Relaxed structures from a DFT study of gaseous SiEt(NMe2); name: (dimethylamido)(ethyl)silicon

They can include metastable forms and fragments. An ion may have rearranged or come apart. Learned potentials proposed many of the starting structures.

The neutral form of SiEt(NMe2) (4 C, 11 H, 1 N and 1 Si atoms, singlet), relaxed in ωB97X-D3(BJ):
17
pbc="F F F"
Si -0.898 0.718 -0.27
C 0.111 2.474 1.739
C 0.398 1.123 1.073
H 0.122 3.294 1.002
H -0.887 2.485 2.208
H 0.847 2.721 2.521
H 0.406 0.316 1.83
H 1.408 1.125 0.621
C 0.776 -1.608 -0.438
N -0.368 -0.809 -0.844
C -1.137 -1.458 -1.899
H 1.346 -1.11 0.354
H 1.454 -1.785 -1.293
H 0.451 -2.595 -0.063
H -1.52 -2.439 -1.564
H -1.993 -0.828 -2.181
H -0.516 -1.626 -2.798

The cation of SiEt(NMe2) (4 C, 11 H, 1 N and 1 Si atoms, charge +1, doublet), relaxed in ωB97X-D3(BJ):
17
pbc="F F F"
Si 0.522 -1 -0.657
C 0.208 -1.337 2.119
C -0.328 -1.852 0.772
H -0.334 -1.839 2.934
H 1.278 -1.562 2.245
H 0.066 -0.253 2.238
H -1.406 -1.648 0.632
H -0.181 -2.937 0.657
C 0.882 1.284 -2.097
N 0.18 0.572 -1.014
C -0.824 1.384 -0.31
H 1.407 2.158 -1.686
H 0.154 1.619 -2.851
H 1.616 0.622 -2.58
H -0.333 2.249 0.162
H -1.574 1.744 -1.03
H -1.332 0.796 0.466

The anion of SiEt(NMe2) (4 C, 11 H, 1 N and 1 Si atoms, charge -1, doublet), relaxed in ωB97X-D3(BJ):
17
pbc="F F F"
Si -1.033 -1.14 -0.586
C 1.321 -1.578 1.123
C 0.804 -1.746 -0.312
H 2.343 -1.983 1.273
H 1.336 -0.514 1.417
H 0.649 -2.087 1.837
H 0.799 -2.819 -0.582
H 1.506 -1.269 -1.024
C 0.306 1.399 -0.582
N -0.812 0.609 -0.137
C -2.017 1.398 -0.089
H 0.458 2.289 0.067
H 0.179 1.78 -1.625
H 1.236 0.813 -0.562
H -1.928 2.236 0.636
H -2.283 1.848 -1.076
H -2.863 0.765 0.223
